Relaxed structures from a DFT study of Hf(OiPr)4 adsorbed on bare Cu(111)

They can include metastable forms and reference structures, such as a clean host or a free molecule. Learned potentials proposed many of the starting structures, and made any amorphous part.

A slab (C12Cu108H28HfO4), relaxed in r2SCAN+rVV10 with the first 54 atoms held:
153
Lattice="13.0813 0 0 -6.5407 11.3288 0 0 0 30" pbc="T T F"
Cu 2.907 0 5
Cu 7.267 0 5
Cu 11.628 0 5
Cu 0.727 1.259 5
Cu 5.087 1.259 5
Cu 9.448 1.259 5
Cu -1.454 2.518 5
Cu 2.907 2.518 5
Cu 7.267 2.518 5
Cu 0.727 3.776 5
Cu 5.087 3.776 5
Cu 9.448 3.776 5
Cu -1.454 5.035 5
Cu 2.907 5.035 5
Cu 7.267 5.035 5
Cu -3.634 6.294 5
Cu 0.727 6.294 5
Cu 5.087 6.294 5
Cu -1.454 7.553 5
Cu 2.907 7.553 5
Cu 7.267 7.553 5
Cu -3.634 8.811 5
Cu 0.727 8.811 5
Cu 5.087 8.811 5
Cu -5.814 10.07 5
Cu -1.454 10.07 5
Cu 2.907 10.07 5
Cu 1.454 0 7.056
Cu 5.814 0 7.056
Cu 10.174 0 7.056
Cu -0.727 1.259 7.056
Cu 3.634 1.259 7.056
Cu 7.994 1.259 7.056
Cu 1.454 2.518 7.056
Cu 5.814 2.518 7.056
Cu 10.174 2.518 7.056
Cu -0.727 3.776 7.056
Cu 3.634 3.776 7.056
Cu 7.994 3.776 7.056
Cu -2.907 5.035 7.056
Cu 1.454 5.035 7.056
Cu 5.814 5.035 7.056
Cu -0.727 6.294 7.056
Cu 3.634 6.294 7.056
Cu 7.994 6.294 7.056
Cu -2.907 7.553 7.056
Cu 1.454 7.553 7.056
Cu 5.814 7.553 7.056
Cu -5.087 8.811 7.056
Cu -0.727 8.811 7.056
Cu 3.634 8.811 7.056
Cu -2.907 10.07 7.056
Cu 1.454 10.07 7.056
Cu 5.814 10.07 7.056
Cu 6.532 1.243 9.098
Cu 10.89 1.242 9.095
Cu 2.168 1.25 9.092
Cu -0.011 2.504 9.088
Cu 4.354 2.506 9.098
Cu 8.712 2.5 9.095
Cu 2.172 3.764 9.095
Cu 6.537 3.762 9.098
Cu 10.894 3.764 9.087
Cu 0.002 5.033 9.12
Cu 4.363 5.024 9.086
Cu 8.716 5.019 9.094
Cu -2.183 6.297 9.122
Cu 2.157 6.282 9.125
Cu 6.539 6.28 9.094
Cu 4.357 7.539 9.094
Cu 8.713 7.538 9.095
Cu -2.18 8.788 9.12
Cu 2.171 8.798 9.093
Cu 6.532 8.799 9.1
Cu -4.372 10.066 9.085
Cu -0.004 10.054 9.09
Cu 4.352 10.055 9.1
Cu -2.191 11.322 9.089
Cu 2.171 11.312 9.095
Cu 6.529 11.318 9.098
Cu -0.018 7.521 9.18
Cu 0.714 1.233 11.143
Cu 5.077 1.248 11.143
Cu 9.436 1.233 11.131
Cu 2.9 2.491 11.136
Cu 7.256 2.495 11.138
Cu 11.62 2.488 11.117
Cu 0.713 3.722 11.117
Cu 9.428 3.748 11.122
Cu 5.092 3.751 11.139
Cu -1.477 5.008 11.116
Cu 2.94 4.993 11.093
Cu 7.253 5.013 11.144
Cu 5.088 6.278 11.13
Cu 9.411 6.264 11.128
Cu 7.25 7.534 11.141
Cu 2.917 7.554 11.114
Cu -3.687 8.818 11.093
Cu 0.734 8.821 11.133
Cu 5.081 8.796 11.145
Cu -1.453 10.087 11.098
Cu 2.902 10.058 11.145
Cu 7.242 10.059 11.139
Cu -3.649 11.322 11.124
Cu 0.722 11.32 11.143
Cu 5.073 11.31 11.141
Cu 0.734 6.253 11.275
Cu -1.495 7.551 11.274
H 9.87 3.299 13.2
H 2.875 5.189 13.181
H -3.194 9.264 13.185
O 0.959 5.902 13.357
O -1.816 7.762 13.389
C 2.175 5.48 13.993
Hf -0.911 6.115 14.036
C -2.639 8.765 14.006
H -1.07 10.234 13.952
H 2.957 7.481 14.066
H 11.724 2.004 14.174
H 1.474 3.458 14.221
O -1.99 4.555 14.227
C 10.172 3.492 14.255
H -4.254 7.39 14.362
H 8.482 4.784 14.58
H 10.155 1.388 14.711
C 2.786 6.641 14.745
C -1.759 9.794 14.679
C 10.841 2.237 14.774
C 1.912 4.25 14.836
C -3.651 8.109 14.922
H 8.189 3.087 14.983
C 8.928 3.89 15.022
H -2.366 10.598 15.102
H 3.747 6.35 15.177
H 2.844 3.873 15.263
H -4.322 8.859 15.346
H 2.119 6.969 15.546
H -1.176 9.33 15.477
H 1.227 4.482 15.658
H -3.149 7.591 15.745
H 11.146 2.367 15.816
O -0.529 6.583 15.849
H 9.171 4.095 16.068
H -1.327 4.446 17.181
C -0.413 6.4 17.245
H 0.596 6.007 17.44
H -2.448 5.765 17.544
H 0.182 8.45 17.562
C -1.438 5.387 17.721
H -1.552 8.153 17.77
C -0.555 7.742 17.942
H -1.323 5.194 18.79
H -0.408 7.631 19.017

A slab (C12Cu108H28HfO4), relaxed in r2SCAN+rVV10 with the first 54 atoms held:
153
Lattice="13.0813 0 0 -6.5407 11.3288 0 0 0 30" pbc="T T F"
Cu 2.907 0 5
Cu 7.267 0 5
Cu 11.628 0 5
Cu 0.727 1.259 5
Cu 5.087 1.259 5
Cu 9.448 1.259 5
Cu -1.454 2.518 5
Cu 2.907 2.518 5
Cu 7.267 2.518 5
Cu 0.727 3.776 5
Cu 5.087 3.776 5
Cu 9.448 3.776 5
Cu -1.454 5.035 5
Cu 2.907 5.035 5
Cu 7.267 5.035 5
Cu -3.634 6.294 5
Cu 0.727 6.294 5
Cu 5.087 6.294 5
Cu -1.454 7.553 5
Cu 2.907 7.553 5
Cu 7.267 7.553 5
Cu -3.634 8.811 5
Cu 0.727 8.811 5
Cu 5.087 8.811 5
Cu -5.814 10.07 5
Cu -1.454 10.07 5
Cu 2.907 10.07 5
Cu 1.454 0 7.056
Cu 5.814 0 7.056
Cu 10.174 0 7.056
Cu -0.727 1.259 7.056
Cu 3.634 1.259 7.056
Cu 7.994 1.259 7.056
Cu 1.454 2.518 7.056
Cu 5.814 2.518 7.056
Cu 10.174 2.518 7.056
Cu -0.727 3.776 7.056
Cu 3.634 3.776 7.056
Cu 7.994 3.776 7.056
Cu -2.907 5.035 7.056
Cu 1.454 5.035 7.056
Cu 5.814 5.035 7.056
Cu -0.727 6.294 7.056
Cu 3.634 6.294 7.056
Cu 7.994 6.294 7.056
Cu -2.907 7.553 7.056
Cu 1.454 7.553 7.056
Cu 5.814 7.553 7.056
Cu -5.087 8.811 7.056
Cu -0.727 8.811 7.056
Cu 3.634 8.811 7.056
Cu -2.907 10.07 7.056
Cu 1.454 10.07 7.056
Cu 5.814 10.07 7.056
Cu 2.172 1.246 9.093
Cu 6.532 1.242 9.096
Cu 10.891 1.243 9.095
Cu -0.008 2.505 9.087
Cu 4.358 2.504 9.095
Cu 8.71 2.494 9.086
Cu 2.172 3.764 9.087
Cu 6.534 3.761 9.098
Cu 10.902 3.772 9.123
Cu 4.355 5.022 9.095
Cu 8.714 5.023 9.09
Cu -2.179 6.264 9.129
Cu 2.161 6.278 9.121
Cu 6.538 6.283 9.094
Cu 0.003 7.524 9.129
Cu 4.363 7.538 9.087
Cu 8.714 7.546 9.09
Cu -2.185 8.795 9.095
Cu 2.172 8.8 9.09
Cu 6.536 8.799 9.096
Cu -4.368 10.058 9.098
Cu -0.014 10.059 9.091
Cu 4.353 10.057 9.098
Cu -2.189 11.316 9.098
Cu 2.169 11.313 9.095
Cu 6.53 11.311 9.096
Cu -0.018 5.041 9.171
Cu 0.717 1.224 11.122
Cu 5.076 1.234 11.139
Cu 9.435 1.234 11.135
Cu 2.908 2.489 11.117
Cu 7.243 2.488 11.136
Cu 11.626 2.465 11.124
Cu 0.728 3.733 11.118
Cu 9.392 3.738 11.089
Cu 5.082 3.751 11.145
Cu 2.921 4.991 11.122
Cu 7.241 5.018 11.132
Cu 5.081 6.273 11.133
Cu 9.41 6.291 11.107
Cu 7.252 7.536 11.142
Cu -1.474 7.551 11.13
Cu 2.935 7.564 11.09
Cu -3.648 8.796 11.14
Cu 0.716 8.824 11.111
Cu 5.091 8.799 11.136
Cu 7.26 10.049 11.141
Cu -1.466 10.055 11.142
Cu 2.901 10.065 11.134
Cu -3.641 11.302 11.131
Cu 0.715 11.314 11.143
Cu 5.079 11.303 11.147
Cu -1.484 4.997 11.275
Cu 0.746 6.283 11.277
H 1.953 1.631 13.232
H 9.373 4.064 13.172
H 2.668 7.729 13.197
O -1.764 4.682 13.373
O 1.14 6.371 13.365
H -3.694 6.404 13.922
C 10.062 4.363 13.99
Hf 0.118 4.792 14.031
C 2.082 7.246 14.006
H 0.681 8.875 14.075
O 1.101 3.174 14.238
H 3.543 5.684 14.241
C 1.824 1.967 14.283
H 3.726 2.975 14.293
H 10.633 2.322 14.355
H 0.052 0.772 14.531
C 9.495 5.598 14.654
H 3.797 1.29 14.82
C 1.337 8.328 14.757
C 3.203 2.205 14.866
C 10.228 3.172 14.91
C 3.042 6.437 14.854
C 1.023 0.907 15.013
H -4.988 11.281 14.987
H 8.51 5.386 15.075
H 2.042 9.037 15.197
H 9.263 2.878 15.329
H 3.805 7.087 15.289
H -2.922 5.938 15.452
H 0.729 7.888 15.551
H 10.904 3.414 15.736
H 2.512 5.936 15.671
O -0.169 5.343 15.84
H 3.132 2.526 15.908
H 0.866 1.196 16.055
H 1.422 3.718 17.186
C 0.031 5.367 17.238
H 0.809 6.116 17.445
H -0.25 3.251 17.524
H -1.583 6.767 17.541
C 0.514 4.009 17.716
H -2.045 5.069 17.739
C -1.254 5.8 17.922
H 0.723 4.028 18.787
H -1.104 5.883 19

A slab (C12Cu108H28HfO4), relaxed in r2SCAN+rVV10 with the first 54 atoms held:
153
Lattice="13.0813 0 0 -6.5407 11.3288 0 0 0 30" pbc="T T F"
Cu 2.907 0 5
Cu 7.267 0 5
Cu 11.628 0 5
Cu 0.727 1.259 5
Cu 5.087 1.259 5
Cu 9.448 1.259 5
Cu -1.454 2.518 5
Cu 2.907 2.518 5
Cu 7.267 2.518 5
Cu 0.727 3.776 5
Cu 5.087 3.776 5
Cu 9.448 3.776 5
Cu -1.454 5.035 5
Cu 2.907 5.035 5
Cu 7.267 5.035 5
Cu -3.634 6.294 5
Cu 0.727 6.294 5
Cu 5.087 6.294 5
Cu -1.454 7.553 5
Cu 2.907 7.553 5
Cu 7.267 7.553 5
Cu -3.634 8.811 5
Cu 0.727 8.811 5
Cu 5.087 8.811 5
Cu -5.814 10.07 5
Cu -1.454 10.07 5
Cu 2.907 10.07 5
Cu 1.454 0 7.056
Cu 5.814 0 7.056
Cu 10.174 0 7.056
Cu -0.727 1.259 7.056
Cu 3.634 1.259 7.056
Cu 7.994 1.259 7.056
Cu 1.454 2.518 7.056
Cu 5.814 2.518 7.056
Cu 10.174 2.518 7.056
Cu -0.727 3.776 7.056
Cu 3.634 3.776 7.056
Cu 7.994 3.776 7.056
Cu -2.907 5.035 7.056
Cu 1.454 5.035 7.056
Cu 5.814 5.035 7.056
Cu -0.727 6.294 7.056
Cu 3.634 6.294 7.056
Cu 7.994 6.294 7.056
Cu -2.907 7.553 7.056
Cu 1.454 7.553 7.056
Cu 5.814 7.553 7.056
Cu -5.087 8.811 7.056
Cu -0.727 8.811 7.056
Cu 3.634 8.811 7.056
Cu -2.907 10.07 7.056
Cu 1.454 10.07 7.056
Cu 5.814 10.07 7.056
Cu 2.171 1.244 9.096
Cu 6.53 1.246 9.094
Cu 10.889 1.248 9.096
Cu -0.01 2.502 9.095
Cu 4.355 2.502 9.093
Cu 8.715 2.501 9.09
Cu -2.175 3.782 9.118
Cu 2.174 3.762 9.09
Cu 6.546 3.779 9.14
Cu -0.025 5.022 9.134
Cu 4.357 5.021 9.093
Cu 8.692 5.017 9.098
Cu -2.173 6.272 9.098
Cu 2.177 6.282 9.088
Cu 6.546 6.265 9.139
Cu -0.009 7.541 9.1
Cu 4.356 7.542 9.094
Cu 8.71 7.55 9.076
Cu -2.193 8.798 9.098
Cu 2.171 8.8 9.098
Cu 6.53 8.799 9.096
Cu -4.372 10.061 9.101
Cu -0.01 10.06 9.097
Cu 4.348 10.062 9.097
Cu -2.191 11.311 9.096
Cu 2.169 11.313 9.1
Cu 6.529 11.315 9.096
Cu 0.716 1.232 11.137
Cu 5.073 1.23 11.129
Cu 9.436 1.236 11.141
Cu 2.893 2.489 11.137
Cu 7.261 2.466 11.126
Cu 11.619 2.479 11.131
Cu 0.73 3.736 11.115
Cu 5.057 3.747 11.119
Cu 9.437 3.749 11.103
Cu 2.892 5.012 11.123
Cu 0.745 6.29 11.111
Cu 5.055 6.284 11.12
Cu 9.427 6.296 11.053
Cu 2.897 7.545 11.136
Cu -1.466 7.561 11.128
Cu 7.26 7.568 11.129
Cu -3.647 8.795 11.143
Cu 0.716 8.801 11.139
Cu 5.074 8.802 11.131
Cu -1.466 10.056 11.143
Cu 2.895 10.054 11.143
Cu 7.253 10.061 11.143
Cu -3.646 11.309 11.14
Cu 0.715 11.303 11.145
Cu 5.074 11.306 11.141
Cu -1.482 5.016 11.267
Cu 7.252 5.018 11.304
O 7.557 5.055 13.292
O -1.506 5.391 13.271
H 0.481 5.889 13.28
H 5.141 3.722 13.434
H 5.042 6.189 13.448
H 0.241 3.458 13.727
Hf 9.575 5.302 13.762
C -0.284 5.533 14.001
H 9.351 1.319 14.119
H 11.07 1.735 14.137
H -2.758 9.249 14.058
H -4.523 9.325 14.131
H 6.468 2.859 14.228
H 6.31 7.149 14.234
C 5.807 3.723 14.31
C 5.713 6.24 14.319
C 6.6 5.013 14.363
C 0.164 4.189 14.539
H -0.78 7.527 14.64
C -3.613 9.273 14.738
C 10.21 1.504 14.772
O -3.678 6.883 14.801
O 9.683 3.83 14.961
H 1.145 4.276 15.012
C -0.435 6.588 15.077
H 5.18 3.611 15.198
H 5.088 6.304 15.213
H 10.427 0.589 15.327
H -0.554 3.817 15.273
H 7.175 5.029 15.303
H -3.549 10.179 15.344
H 0.524 6.763 15.569
C -3.638 8.034 15.616
C 9.909 2.658 15.713
H -1.159 6.265 15.831
H 7.829 2.171 15.992
H 7.327 8.135 16.017
H -2.709 7.993 16.201
H 10.786 2.84 16.352
C 8.709 2.382 16.602
C 8.262 8.029 16.571
H 8.228 7.096 17.136
H 8.898 1.518 17.242
H 8.496 3.243 17.237
H -4.742 8.86 17.275

The free adsorbate (C12H28HfO4), relaxed in r2SCAN+rVV10:
45
C12H28HfO4
Hf -0.139 0.291 -0.432
C 2.591 -2.316 -1.479
C 1.304 -2.65 -0.743
C 1.566 -3.191 0.653
O 0.494 -1.506 -0.66
H 3.215 -3.203 -1.599
H 3.156 -1.567 -0.917
H 2.37 -1.908 -2.466
H 0.752 -3.406 -1.319
H 2.107 -2.448 1.244
H 2.161 -4.105 0.613
H 0.624 -3.411 1.159
C -1.997 0.616 2.997
C -0.495 0.752 2.81
C 0.274 -0.331 3.549
O -0.181 0.701 1.442
H -2.522 1.387 2.432
H -2.27 0.708 4.05
H -2.328 -0.361 2.637
H -0.177 1.734 3.187
H 1.346 -0.215 3.386
H -0.025 -1.316 3.182
H 0.079 -0.285 4.622
C -3.311 -1.337 -1.965
C -3.199 0.144 -1.643
C -4.223 0.583 -0.608
O -1.907 0.435 -1.176
H -3.157 -1.927 -1.058
H -2.553 -1.627 -2.694
H -4.295 -1.576 -2.371
H -3.358 0.722 -2.565
H -4.086 0.015 0.315
H -4.105 1.643 -0.382
H -5.239 0.415 -0.971
C 3.379 1.824 -1.741
C 2.028 2.494 -1.555
C 2.04 3.497 -0.413
O 1.046 1.518 -1.321
H 3.331 1.087 -2.543
H 3.669 1.313 -0.819
H 4.149 2.558 -1.987
H 1.762 3.018 -2.485
H 1.059 3.959 -0.301
H 2.777 4.283 -0.59
H 2.29 2.99 0.523

A slab (C12Cu108H28HfO4), relaxed in rev-vdW-DF2 with the first 54 atoms held:
153
Lattice="13.2553 0 0 -6.6277 11.4794 0 0 0 30.399" pbc="T T F"
Cu 2.946 0 5.066
Cu 7.364 0 5.066
Cu 11.783 0 5.066
Cu 0.737 1.276 5.066
Cu 5.155 1.276 5.066
Cu 9.574 1.276 5.066
Cu -1.473 2.551 5.066
Cu 2.946 2.551 5.066
Cu 7.364 2.551 5.066
Cu 0.737 3.826 5.066
Cu 5.155 3.826 5.066
Cu 9.574 3.826 5.066
Cu -1.473 5.102 5.066
Cu 2.946 5.102 5.066
Cu 7.364 5.102 5.066
Cu -3.682 6.378 5.066
Cu 0.737 6.378 5.066
Cu 5.155 6.378 5.066
Cu -1.473 7.654 5.066
Cu 2.946 7.654 5.066
Cu 7.364 7.654 5.066
Cu -3.682 8.928 5.066
Cu 0.737 8.928 5.066
Cu 5.155 8.928 5.066
Cu -5.891 10.204 5.066
Cu -1.473 10.204 5.066
Cu 2.946 10.204 5.066
Cu 1.473 0 7.15
Cu 5.891 0 7.15
Cu 10.309 0 7.15
Cu -0.737 1.276 7.15
Cu 3.682 1.276 7.15
Cu 8.1 1.276 7.15
Cu 1.473 2.551 7.15
Cu 5.891 2.551 7.15
Cu 10.309 2.551 7.15
Cu -0.737 3.826 7.15
Cu 3.682 3.826 7.15
Cu 8.1 3.826 7.15
Cu -2.946 5.102 7.15
Cu 1.473 5.102 7.15
Cu 5.891 5.102 7.15
Cu -0.737 6.378 7.15
Cu 3.682 6.378 7.15
Cu 8.1 6.378 7.15
Cu -2.946 7.654 7.15
Cu 1.473 7.654 7.15
Cu 5.891 7.654 7.15
Cu -5.155 8.928 7.15
Cu -0.737 8.928 7.15
Cu 3.682 8.928 7.15
Cu -2.946 10.204 7.15
Cu 1.473 10.204 7.15
Cu 5.891 10.204 7.15
Cu 2.199 1.258 9.21
Cu 6.616 1.255 9.216
Cu 11.034 1.257 9.215
Cu -0.012 2.535 9.21
Cu 4.413 2.534 9.213
Cu 8.823 2.523 9.204
Cu 2.195 3.81 9.208
Cu 6.618 3.807 9.217
Cu 11.046 3.82 9.241
Cu 4.41 5.085 9.213
Cu 8.826 5.086 9.205
Cu -2.21 6.345 9.245
Cu 2.186 6.357 9.24
Cu 6.622 6.362 9.213
Cu 0.001 7.619 9.249
Cu 4.419 7.635 9.204
Cu 8.827 7.645 9.207
Cu -2.216 8.908 9.215
Cu 2.198 8.915 9.207
Cu 6.62 8.912 9.216
Cu -4.429 10.188 9.216
Cu -0.016 10.189 9.21
Cu 4.408 10.187 9.217
Cu -2.22 11.462 9.217
Cu 2.196 11.46 9.215
Cu 6.615 11.459 9.215
Cu -0.02 5.102 9.294
Cu 9.515 3.782 11.232
Cu 9.532 6.369 11.245
Cu 2.969 7.657 11.231
Cu 0.726 1.234 11.269
Cu 5.138 1.245 11.289
Cu 9.557 1.246 11.288
Cu 2.942 2.518 11.263
Cu 7.337 2.515 11.287
Cu 11.772 2.497 11.276
Cu 0.728 3.778 11.28
Cu 5.145 3.795 11.294
Cu 2.955 5.052 11.266
Cu 7.335 5.078 11.28
Cu 5.144 6.35 11.282
Cu -1.495 7.643 11.28
Cu 7.344 7.63 11.29
Cu -3.7 8.907 11.289
Cu 0.723 8.93 11.259
Cu 5.153 8.91 11.287
Cu -1.489 10.182 11.292
Cu 2.935 10.191 11.285
Cu 7.352 10.176 11.289
Cu -3.693 11.448 11.281
Cu 5.142 11.449 11.296
Cu 0.72 11.457 11.293
Cu -1.511 5.06 11.427
Cu 0.749 6.355 11.432
H 9.454 4.347 13.369
H 2.69 7.739 13.369
H 1.591 1.493 13.462
O -1.821 4.841 13.616
O 1.153 6.387 13.582
H -3.655 6.695 14.125
C 10.143 4.603 14.209
C 2.111 7.269 14.201
Hf 0.06 4.859 14.283
H 0.714 8.918 14.265
O 0.935 3.164 14.431
H 3.575 5.693 14.439
C 1.51 1.874 14.51
H 3.528 2.657 14.483
H 10.573 2.517 14.597
H -0.399 0.897 14.803
C 9.639 5.878 14.863
C 1.386 8.374 14.949
C 3.089 6.47 15.049
H 3.403 0.979 15.069
C 2.916 1.966 15.083
C 10.206 3.402 15.14
C 0.592 0.936 15.28
H 8.623 5.728 15.261
H -5.618 11.397 15.286
H 2.109 9.093 15.363
H 9.203 3.171 15.53
H 3.872 7.13 15.451
H -2.951 6.178 15.687
H 0.786 7.956 15.771
H 2.575 5.989 15.898
H 10.873 3.602 15.994
H 2.888 2.33 16.123
O -0.162 5.402 16.108
H 0.474 1.275 16.32
H 1.289 3.679 17.526
C 0.044 5.456 17.511
H 0.899 6.139 17.692
H -1.435 7.023 17.76
H -0.433 3.374 17.873
C 0.402 4.072 18.041
H -2.058 5.374 18.036
C -1.193 6.038 18.183
H 0.611 4.113 19.12
H -1.025 6.155 19.264

A slab (C12Cu108H28HfO4), relaxed in vdW-DF2 with the first 54 atoms held:
153
Lattice="13.7917 0 0 -6.8958 11.9439 0 0 0 31.629" pbc="T T F"
Cu 3.065 0 5.271
Cu 7.662 0 5.271
Cu 12.259 0 5.271
Cu 0.766 1.327 5.271
Cu 5.363 1.327 5.271
Cu 9.961 1.327 5.271
Cu -1.533 2.655 5.271
Cu 3.065 2.655 5.271
Cu 7.662 2.655 5.271
Cu 0.767 3.981 5.271
Cu 5.363 3.981 5.271
Cu 9.961 3.981 5.271
Cu -1.533 5.308 5.271
Cu 3.065 5.308 5.271
Cu 7.662 5.308 5.271
Cu -3.831 6.636 5.271
Cu 0.766 6.636 5.271
Cu 5.363 6.636 5.271
Cu -1.533 7.963 5.271
Cu 3.065 7.963 5.271
Cu 7.662 7.963 5.271
Cu -3.831 9.289 5.271
Cu 0.767 9.289 5.271
Cu 5.363 9.289 5.271
Cu -6.13 10.617 5.271
Cu -1.533 10.617 5.271
Cu 3.065 10.617 5.271
Cu 1.533 0 7.439
Cu 6.13 0 7.439
Cu 10.726 0 7.439
Cu -0.766 1.327 7.439
Cu 3.831 1.327 7.439
Cu 8.428 1.327 7.439
Cu 1.533 2.655 7.439
Cu 6.13 2.655 7.439
Cu 10.726 2.655 7.439
Cu -0.766 3.981 7.439
Cu 3.831 3.981 7.439
Cu 8.428 3.981 7.439
Cu -3.065 5.308 7.439
Cu 1.533 5.308 7.439
Cu 6.13 5.308 7.439
Cu -0.767 6.636 7.439
Cu 3.831 6.636 7.439
Cu 8.428 6.636 7.439
Cu -3.065 7.963 7.439
Cu 1.533 7.963 7.439
Cu 6.13 7.963 7.439
Cu -5.363 9.289 7.439
Cu -0.767 9.289 7.439
Cu 3.831 9.289 7.439
Cu -3.065 10.617 7.439
Cu 1.533 10.617 7.439
Cu 6.13 10.617 7.439
Cu 2.285 1.296 9.584
Cu 6.88 1.296 9.59
Cu 11.475 1.295 9.587
Cu -0.018 2.624 9.581
Cu 4.588 2.625 9.585
Cu 9.177 2.618 9.581
Cu 2.282 3.949 9.58
Cu 6.882 3.95 9.588
Cu 11.483 3.958 9.591
Cu -0.013 5.292 9.627
Cu 4.586 5.28 9.582
Cu 9.178 5.28 9.579
Cu -2.309 6.602 9.597
Cu 2.269 6.603 9.611
Cu 6.885 6.608 9.586
Cu -0.007 7.918 9.618
Cu 4.589 7.932 9.578
Cu 9.179 7.94 9.582
Cu -2.311 9.259 9.588
Cu 2.281 9.264 9.581
Cu 6.882 9.26 9.588
Cu -4.612 10.587 9.588
Cu -0.019 10.588 9.584
Cu 4.581 10.586 9.588
Cu -2.312 11.914 9.589
Cu 2.281 11.914 9.589
Cu 6.877 11.91 9.585
Cu 0.746 1.268 11.724
Cu 3.055 2.604 11.733
Cu 12.231 2.601 11.738
Cu 0.746 3.918 11.73
Cu 9.92 3.927 11.712
Cu 3.063 5.243 11.721
Cu 7.633 5.265 11.745
Cu 5.346 6.59 11.745
Cu 9.925 6.601 11.716
Cu -1.562 7.924 11.748
Cu 3.068 7.939 11.701
Cu 0.742 9.261 11.732
Cu 3.044 10.582 11.75
Cu -3.848 11.893 11.745
Cu 5.342 1.279 11.754
Cu 9.937 1.283 11.756
Cu 7.636 2.606 11.752
Cu 5.348 3.933 11.756
Cu -1.563 5.255 11.785
Cu 7.638 7.919 11.755
Cu -3.855 9.246 11.755
Cu 5.351 9.251 11.752
Cu -1.555 10.572 11.755
Cu 7.642 10.568 11.751
Cu 0.743 11.902 11.755
Cu 5.339 11.898 11.753
Cu 0.751 6.581 11.875
H 2.663 7.776 14.014
H 0.961 1.552 14.096
H 9.921 5.104 14.155
O 1.113 6.485 14.426
O -1.903 5.227 14.719
C 2.181 7.356 14.91
C 0.971 1.875 15.15
H 3.115 2.203 15.147
C 10.492 5.134 15.093
H 3.612 5.726 15.052
H 0.853 9.057 15.124
O 0.685 3.282 15.156
H 10.552 2.97 15.259
Hf -0.031 5.088 15.339
H -3.505 7.286 15.282
H 12.686 1.314 15.444
H 2.636 0.572 15.645
C 2.376 1.632 15.715
C 3.238 6.544 15.674
C 1.588 8.513 15.723
H 0.051 0.032 15.839
C -0.131 1.109 15.894
C 10.237 3.828 15.858
C 10.08 6.39 15.873
H 4.084 7.183 15.943
H 2.375 9.212 16.018
H 9.172 3.716 16.08
H 9.01 6.364 16.097
H 2.82 6.125 16.595
H 1.095 8.138 16.625
H 2.426 1.938 16.764
H 10.79 3.819 16.803
H -3.158 6.457 16.815
H -0.161 1.406 16.947
O 0.003 5.522 17.234
H 1.946 4.115 18.429
H 0.421 3.243 18.664
C 0.208 5.405 18.654
C 0.995 4.123 18.966
H 0.803 6.275 18.959
H -1.763 4.596 19.075
H -1.687 6.367 19.103
C -1.151 5.454 19.367
H 1.202 4.053 20.037
H -1.016 5.431 20.451
